Relaxed structures from a DFT study of Pb on Si's site at the 90° Shockley partial in Si (Fd-3m)

They can include metastable forms and reference structures, such as a clean host or a free molecule. Learned potentials proposed many of the starting structures, and made any amorphous part.

The defect in the dipole's cell (PbSi575, charge -2), relaxed in r2SCAN:
576
Lattice="18.8602 -18.9094 0.0129 21.0645 18.9094 -0.0214 0 0 15.3992" pbc="T T T"
Si 19.641 -16.148 0.019
Si 21.829 -15.345 0.019
Si 15.067 -12.996 0.017
Si 21.734 -12.988 0.014
Si 17.287 -12.201 0.018
Si 23.92 -12.158 0.013
Si 10.543 -9.861 0.018
Si 17.252 -9.838 0.014
Si 23.889 -9.817 0.009
Si 19.476 -9.052 0.012
Si 19.502 -6.693 0.012
Si 26.112 -6.697 0.001
Si 8.26 -5.874 0.013
Si 15.057 -5.9 0.007
Si 21.727 -5.9 0.009
Si 28.326 -5.934 0.024
Si 28.364 -3.589 0.033
Si 8.189 -3.501 0
Si 15.16 -3.538 0.007
Si 21.829 -3.543 0.009
Si 3.678 -2.751 0.021
Si 17.425 -2.76 0.007
Si 24.061 -2.749 0.001
Si 17.738 -0.415 0.015
Si 1.08 0.399 0.031
Si 19.966 0.398 -0.003
Si 20.253 2.744 0.015
Si 34.049 2.706 0.037
Si 7.344 2.795 0.001
Si 13.754 2.886 0.018
Si 15.965 3.594 0.008
Si 22.487 3.551 0.021
Si 36.247 3.55 0.019
Si 29.363 5.834 0.019
Si 16.025 5.93 0.01
Si 22.624 5.907 0.005
Si 31.604 6.649 0.003
Si 18.235 6.704 0.004
Si 24.866 6.687 0.005
Si 11.642 9.06 -0.009
Si 18.253 9.051 0.006
Si 24.897 9.054 0.005
Si 13.849 9.82 0.025
Si 20.46 9.849 -0.001
Si 27.122 9.861 0.028
Si 20.422 12.204 -0.003
Si 27.1 12.229 0.01
Si 16.019 12.931 -0.008
Si 22.63 12.998 -0.004
Si 22.535 15.357 -0.006
Si 18.101 16.13 -0.007
Si 3.347 -0.392 0.082
Si 7.634 0.432 0.072
Si 29.333 3.431 0.09
Si 13.822 12.153 0.057
Si 30.584 -2.879 0.17
Si 13.356 0.603 0.263
Si 31.129 -0.645 0.694
Si 11.143 0.615 1.256
Si 33.338 -0.618 1.674
Si 11.719 -3.429 1.807
Si 10.584 2.866 1.759
Si 18.534 -15.342 1.95
Si 18.419 -12.987 1.94
Si 25.023 -12.956 1.923
Si 13.89 -12.255 1.939
Si 20.626 -12.195 1.938
Si 13.884 -9.864 1.93
Si 20.587 -9.84 1.934
Si 27.181 -9.818 1.907
Si 16.12 -9.064 1.94
Si 29.401 -9.098 1.927
Si 9.425 -9.037 1.944
Si 22.795 -9.039 1.935
Si 29.391 -6.778 1.934
Si 16.154 -6.691 1.942
Si 22.817 -6.689 1.933
Si 9.432 -6.635 1.931
Si 18.396 -5.909 1.938
Si 25.032 -5.906 1.926
Si 11.679 -5.826 1.871
Si 25.116 -3.553 1.928
Si 18.503 -3.549 1.94
Si 33.742 -2.909 1.934
Si 14.049 -2.707 1.91
Si 20.747 -2.75 1.931
Si 21.038 -0.401 1.913
Si 27.592 -0.425 1.883
Si 23.3 0.397 1.863
Si 37.71 0.401 1.92
Si 16.974 2.747 1.941
Si 23.62 2.742 1.918
Si 4.079 2.765 1.934
Si 32.729 3.385 1.935
Si 19.194 3.544 1.94
Si 25.911 3.497 1.912
Si 6.231 3.612 1.905
Si 12.72 3.724 1.921
Si 32.716 5.801 1.923
Si 19.308 5.898 1.931
Si 25.991 5.872 1.919
Si 12.741 6.032 1.931
Si 14.958 6.731 1.934
Si 21.529 6.701 1.93
Si 8.343 6.769 1.862
Si 28.264 9.035 1.938
Si 14.957 9.058 1.944
Si 21.56 9.06 1.928
Si 17.156 9.841 1.93
Si 23.783 9.852 1.927
Si 17.117 12.184 1.93
Si 23.756 12.217 1.925
Si 19.308 12.987 1.924
Si 25.976 13.024 1.933
Si 19.209 15.337 1.918
Si 21.394 16.144 1.918
Si 21.082 18.503 1.929
Si 16.338 -16.146 1.952
Si 31.589 -6.025 2.025
Si 4.833 -3.522 1.953
Si 27.335 -2.783 1.957
Si 7.059 -2.7 1.958
Si 14.538 -0.383 2.009
Si 4.481 0.419 2.001
Si 16.751 0.395 1.963
Si 28.247 6.637 1.957
Si 31.568 -3.704 2.099
Si 6.794 -0.334 2.108
Si 30.376 2.645 2.059
Si 29.791 0.337 2.327
Si 11.242 -0.345 3.463
Si 34.25 0.332 3.685
Si 9.474 3.684 3.694
Si 26.082 -9.066 3.839
Si 12.767 -9.032 3.847
Si 12.786 -6.636 3.825
Si 24.05 -2.754 3.848
Si 10.659 -2.649 3.753
Si 24.277 -0.402 3.822
Si 36.563 -0.419 3.789
Si 1.103 0.408 3.849
Si 26.493 0.376 3.775
Si 33.985 2.701 3.83
Si 13.693 2.776 3.828
Si 22.526 3.544 3.844
Si 36.209 3.53 3.838
Si 22.637 5.905 3.847
Si 9.452 6.008 3.764
Si 24.88 6.688 3.843
Si 24.914 9.063 3.845
Si 20.413 12.195 3.849
Si 27.147 12.259 3.847
Si 22.619 12.989 3.847
Si 22.518 15.345 3.843
Si 18.103 16.143 3.841
Si 19.657 -16.143 3.871
Si 21.84 -15.338 3.872
Si 15.058 -13.013 3.859
Si 21.732 -12.988 3.863
Si 17.281 -12.214 3.862
Si 23.924 -12.19 3.858
Si 10.542 -9.87 3.863
Si 17.251 -9.851 3.859
Si 23.882 -9.847 3.856
Si 19.474 -9.061 3.858
Si 19.504 -6.702 3.857
Si 26.079 -6.738 3.85
Si 28.296 -6.04 3.854
Si 15.041 -5.875 3.864
Si 21.726 -5.903 3.856
Si 8.32 -5.799 3.864
Si 28.313 -3.731 3.863
Si 34.813 -3.619 3.885
Si 15.12 -3.502 3.87
Si 21.826 -3.549 3.851
Si 8.313 -3.385 3.855
Si 3.652 -2.756 3.866
Si 17.406 -2.748 3.866
Si 3.335 -0.398 3.872
Si 17.726 -0.404 3.922
Si 13.439 0.419 3.9
Si 19.988 0.394 3.872
Si 20.281 2.743 3.855
Si 26.979 2.702 3.875
Si 7.3 2.896 3.858
Si 15.908 3.547 3.858
Si 29.353 5.826 3.914
Si 16.002 5.899 3.859
Si 31.601 6.637 3.854
Si 18.217 6.685 3.853
Si 11.647 6.769 3.852
Si 18.241 9.034 3.852
Si 11.637 9.089 3.859
Si 13.859 9.804 3.879
Si 20.448 9.84 3.852
Si 27.149 9.866 3.855
Si 13.841 12.124 3.911
Si 16.017 12.948 3.865
Si 30.45 -2.877 4.026
Si 29.312 3.427 3.984
Si 7.709 0.607 4.125
Si 29.89 -0.624 4.531
Si 9.914 0.607 5.123
Si 27.675 -0.612 5.521
Si 10.451 2.852 5.627
Si 11.71 -3.437 5.738
Si 33.403 -0.436 5.717
Si 37.695 0.394 5.708
Si 8.357 6.75 5.715
Si 21.101 18.511 5.745
Si 16.31 -16.155 5.782
Si 18.514 -15.354 5.79
Si 18.409 -12.996 5.79
Si 25.022 -12.941 5.797
Si 13.931 -12.21 5.783
Si 20.617 -12.205 5.789
Si 20.577 -9.85 5.786
Si 13.903 -9.835 5.771
Si 27.189 -9.827 5.76
Si 16.136 -9.053 5.782
Si 22.785 -9.056 5.78
Si 29.396 -9.068 5.794
Si 9.425 -9.043 5.788
Si 16.166 -6.688 5.778
Si 22.8 -6.71 5.781
Si 29.387 -6.745 5.801
Si 9.432 -6.644 5.785
Si 31.597 -6.015 5.84
Si 18.405 -5.91 5.781
Si 25.011 -5.939 5.775
Si 11.675 -5.833 5.762
Si 18.514 -3.554 5.779
Si 25.067 -3.602 5.777
Si 4.818 -3.539 5.779
Si 27.279 -2.895 5.767
Si 20.757 -2.751 5.778
Si 33.694 -2.8 5.785
Si 7.029 -2.702 5.771
Si 14.012 -2.701 5.818
Si 21.056 -0.406 5.789
Si 4.321 0.413 5.824
Si 16.59 0.402 5.843
Si 23.285 0.408 5.77
Si 16.963 2.741 5.781
Si 4.084 2.777 5.785
Si 23.599 2.754 5.779
Si 19.191 3.538 5.77
Si 25.867 3.534 5.779
Si 32.852 3.503 5.785
Si 6.24 3.634 5.802
Si 12.667 3.577 5.755
Si 12.709 5.924 5.763
Si 19.306 5.895 5.775
Si 25.976 5.897 5.78
Si 32.776 5.878 5.774
Si 14.924 6.687 5.786
Si 21.53 6.693 5.771
Si 28.227 6.672 5.809
Si 14.94 9.027 5.802
Si 21.56 9.052 5.772
Si 28.257 9.057 5.786
Si 17.147 9.811 5.778
Si 23.783 9.841 5.77
Si 17.119 12.152 5.775
Si 23.752 12.205 5.768
Si 19.304 12.986 5.773
Si 25.969 13.008 5.766
Si 19.212 15.344 5.768
Si 21.4 16.148 5.769
Si 31.571 -3.695 5.891
Si 6.53 -0.368 5.885
Si 14.273 -0.342 5.945
Si 30.624 2.676 5.869
Si 31.215 0.364 6.172
Si 9.819 -0.369 7.311
Si 26.753 0.333 7.536
Si 10.413 -2.677 7.596
Si 24.432 -0.41 7.637
Si 34.511 0.367 7.603
Si 9.471 3.676 7.588
Si 9.444 5.999 7.641
Si 19.641 -16.147 7.72
Si 21.829 -15.345 7.72
Si 15.067 -12.996 7.714
Si 21.734 -12.988 7.714
Si 17.286 -12.201 7.716
Si 23.92 -12.158 7.713
Si 10.543 -9.861 7.715
Si 17.252 -9.838 7.712
Si 23.889 -9.817 7.708
Si 12.775 -9.052 7.697
Si 19.475 -9.052 7.711
Si 26.098 -9.037 7.685
Si 12.806 -6.67 7.675
Si 19.502 -6.694 7.71
Si 26.112 -6.697 7.699
Si 8.26 -5.873 7.708
Si 15.057 -5.9 7.705
Si 21.727 -5.901 7.707
Si 28.327 -5.934 7.722
Si 28.367 -3.589 7.728
Si 34.8 -3.637 7.686
Si 8.189 -3.501 7.698
Si 15.159 -3.538 7.704
Si 21.828 -3.544 7.707
Si 3.678 -2.751 7.72
Si 17.425 -2.76 7.703
Si 24.061 -2.75 7.699
Si 17.738 -0.416 7.71
Si 36.72 -0.414 7.664
Si 1.081 0.399 7.732
Si 19.965 0.398 7.689
Si 20.253 2.744 7.697
Si 27.015 2.692 7.665
Si 34.041 2.707 7.699
Si 7.345 2.795 7.703
Si 13.754 2.886 7.717
Si 29.328 3.43 7.712
Si 15.965 3.594 7.706
Si 22.487 3.552 7.689
Si 36.241 3.551 7.695
Si 29.361 5.833 7.721
Si 16.025 5.93 7.71
Si 22.624 5.908 7.701
Si 31.603 6.648 7.696
Si 11.651 6.737 7.683
Si 18.236 6.704 7.702
Si 24.865 6.688 7.704
Si 11.642 9.06 7.691
Si 18.253 9.05 7.705
Si 24.896 9.055 7.701
Si 13.85 9.82 7.726
Si 20.46 9.849 7.699
Si 27.122 9.86 7.7
Si 20.422 12.205 7.697
Si 27.101 12.228 7.694
Si 16.017 12.937 7.69
Si 22.63 12.998 7.695
Si 22.535 15.357 7.694
Si 18.097 16.131 7.691
Si 30.59 -2.881 7.849
Si 3.347 -0.392 7.782
Si 7.634 0.432 7.773
Si 13.821 12.154 7.759
Si 13.356 0.604 7.961
Si 31.127 -0.644 8.347
Si 11.144 0.615 8.955
Si 33.328 -0.611 9.36
Si 11.72 -3.425 9.505
Si 10.586 2.866 9.459
Si 16.323 -16.147 9.642
Si 18.523 -15.344 9.646
Si 18.416 -12.988 9.639
Si 25.023 -12.956 9.623
Si 13.888 -12.255 9.637
Si 20.624 -12.196 9.637
Si 13.885 -9.861 9.629
Si 20.586 -9.841 9.633
Si 27.181 -9.817 9.607
Si 16.121 -9.064 9.638
Si 29.401 -9.096 9.627
Si 9.427 -9.029 9.64
Si 22.794 -9.04 9.634
Si 29.391 -6.775 9.634
Si 16.154 -6.69 9.64
Si 22.816 -6.69 9.632
Si 9.434 -6.629 9.629
Si 18.396 -5.909 9.636
Si 25.033 -5.907 9.625
Si 11.682 -5.821 9.568
Si 25.117 -3.555 9.625
Si 4.834 -3.526 9.65
Si 18.5 -3.549 9.638
Si 33.738 -2.901 9.63
Si 20.744 -2.752 9.627
Si 14.052 -2.705 9.608
Si 21.029 -0.403 9.608
Si 27.593 -0.426 9.58
Si 23.289 0.393 9.555
Si 37.704 0.401 9.616
Si 30.474 2.57 9.578
Si 16.979 2.747 9.637
Si 23.581 2.744 9.598
Si 4.078 2.765 9.635
Si 32.762 3.379 9.604
Si 19.2 3.543 9.632
Si 25.852 3.5 9.581
Si 6.23 3.612 9.606
Si 12.723 3.724 9.622
Si 32.714 5.801 9.616
Si 19.308 5.897 9.629
Si 25.986 5.877 9.622
Si 12.742 6.032 9.631
Si 14.959 6.731 9.635
Si 21.529 6.7 9.627
Si 28.232 6.687 9.631
Si 8.343 6.77 9.562
Si 14.957 9.06 9.646
Si 21.561 9.059 9.626
Si 28.254 9.069 9.619
Si 17.157 9.842 9.629
Si 23.784 9.853 9.625
Si 17.116 12.185 9.627
Si 23.757 12.217 9.624
Si 19.308 12.987 9.623
Si 25.979 13.019 9.626
Si 19.207 15.338 9.616
Si 21.393 16.145 9.617
Si 21.077 18.503 9.627
Si 31.586 -6.015 9.723
Si 27.338 -2.785 9.655
Si 7.059 -2.7 9.657
Si 14.539 -0.381 9.707
Si 4.48 0.418 9.702
Si 16.753 0.396 9.66
Si 31.563 -3.69 9.795
Si 6.794 -0.334 9.808
Si 29.809 0.315 9.999
Si 11.244 -0.344 11.163
Si 34.24 0.326 11.383
Si 9.475 3.684 11.394
Si 26.082 -9.065 11.539
Si 12.782 -9.009 11.546
Si 12.794 -6.62 11.524
Si 24.034 -2.778 11.546
Si 10.661 -2.647 11.453
Si 24.237 -0.435 11.519
Si 36.558 -0.419 11.486
Si 26.443 0.315 11.469
Si 1.1 0.407 11.548
Si 33.98 2.693 11.531
Si 13.698 2.777 11.528
Si 22.516 3.545 11.544
Si 36.203 3.527 11.536
Si 22.633 5.906 11.547
Si 9.453 6.009 11.464
Si 24.874 6.693 11.543
Si 24.913 9.068 11.545
Si 20.414 12.195 11.548
Si 27.145 12.263 11.547
Si 22.62 12.989 11.546
Si 22.517 15.345 11.542
Si 18.102 16.143 11.54
Si 19.648 -16.144 11.57
Si 21.833 -15.339 11.571
Si 15.053 -13.016 11.558
Si 21.731 -12.989 11.562
Si 17.277 -12.217 11.562
Si 23.923 -12.19 11.558
Si 17.248 -9.853 11.559
Si 10.562 -9.836 11.562
Si 23.882 -9.847 11.555
Si 19.472 -9.064 11.558
Si 19.499 -6.707 11.556
Si 26.08 -6.736 11.55
Si 28.297 -6.036 11.554
Si 15.048 -5.866 11.563
Si 21.72 -5.911 11.555
Si 8.321 -5.797 11.564
Si 28.316 -3.727 11.564
Si 21.813 -3.561 11.551
Si 34.812 -3.619 11.58
Si 15.123 -3.495 11.57
Si 8.313 -3.384 11.555
Si 3.653 -2.76 11.565
Si 17.409 -2.745 11.566
Si 3.334 -0.4 11.571
Si 17.726 -0.401 11.622
Si 13.441 0.419 11.599
Si 19.988 0.395 11.572
Si 26.749 2.632 11.565
Si 20.276 2.744 11.555
Si 7.3 2.896 11.557
Si 15.915 3.546 11.558
Si 16.004 5.898 11.559
Si 29.356 6.046 11.605
Si 18.219 6.683 11.552
Si 31.631 6.684 11.551
Si 11.647 6.77 11.552
Si 18.243 9.034 11.55
Si 11.637 9.09 11.559
Si 13.857 9.811 11.579
Si 20.45 9.839 11.552
Si 27.147 9.874 11.555
Si 13.836 12.133 11.611
Si 16.017 12.949 11.562
Si 30.45 -2.861 11.728
Pb 29.287 3.419 11.723
Si 7.709 0.606 11.825
Si 29.894 -0.603 12.235
Si 9.915 0.607 12.823
Si 27.673 -0.605 13.22
Si 10.453 2.852 13.326
Si 11.711 -3.434 13.439
Si 33.425 -0.454 13.425
Si 37.69 0.393 13.407
Si 8.357 6.75 13.414
Si 21.098 18.511 13.444
Si 16.299 -16.156 13.488
Si 18.506 -15.356 13.492
Si 18.406 -12.998 13.49
Si 25.022 -12.941 13.496
Si 13.931 -12.208 13.484
Si 20.616 -12.206 13.488
Si 20.576 -9.851 13.486
Si 13.905 -9.831 13.471
Si 27.189 -9.826 13.459
Si 16.138 -9.051 13.483
Si 22.784 -9.056 13.48
Si 29.396 -9.065 13.494
Si 9.426 -9.036 13.492
Si 16.166 -6.686 13.479
Si 22.8 -6.71 13.482
Si 29.388 -6.743 13.502
Si 9.433 -6.638 13.487
Si 31.594 -6.003 13.543
Si 18.406 -5.91 13.482
Si 25.012 -5.938 13.476
Si 11.677 -5.828 13.463
Si 18.512 -3.554 13.481
Si 25.068 -3.601 13.478
Si 4.818 -3.543 13.481
Si 27.282 -2.891 13.469
Si 20.755 -2.753 13.48
Si 33.703 -2.812 13.489
Si 7.029 -2.703 13.471
Si 14.015 -2.699 13.519
Si 21.049 -0.407 13.493
Si 4.32 0.412 13.522
Si 16.593 0.402 13.545
Si 23.278 0.404 13.474
Si 16.968 2.741 13.485
Si 4.082 2.777 13.483
Si 23.56 2.755 13.499
Si 19.197 3.537 13.478
Si 25.812 3.534 13.505
Si 32.901 3.507 13.517
Si 6.239 3.634 13.5
Si 12.669 3.577 13.454
Si 12.71 5.923 13.462
Si 19.306 5.895 13.477
Si 25.973 5.901 13.474
Si 32.775 5.883 13.479
Si 14.925 6.688 13.484
Si 21.53 6.691 13.474
Si 28.214 6.72 13.532
Si 14.94 9.028 13.5
Si 21.561 9.051 13.474
Si 28.246 9.091 13.506
Si 17.148 9.811 13.476
Si 23.784 9.841 13.473
Si 17.12 12.152 13.473
Si 23.752 12.205 13.469
Si 19.304 12.986 13.472
Si 25.971 13.004 13.471
Si 19.212 15.343 13.467
Si 21.4 16.148 13.468
Si 31.568 -3.679 13.599
Si 6.53 -0.369 13.584
Si 14.275 -0.341 13.646
Si 30.748 2.608 13.772
Si 31.244 0.307 13.916
Si 9.819 -0.369 15.01
Si 26.753 0.335 15.237
Si 10.413 -2.677 15.297
Si 24.432 -0.409 15.339
Si 34.516 0.364 15.313
Si 9.471 3.676 15.286
Si 9.444 5.999 15.34
Si 12.776 -9.052 15.398
Si 26.098 -9.037 15.385
Si 12.806 -6.669 15.376
Si 34.806 -3.645 15.391
Si 36.724 -0.415 15.369
Si 27.019 2.693 15.361
Si 11.651 6.737 15.382
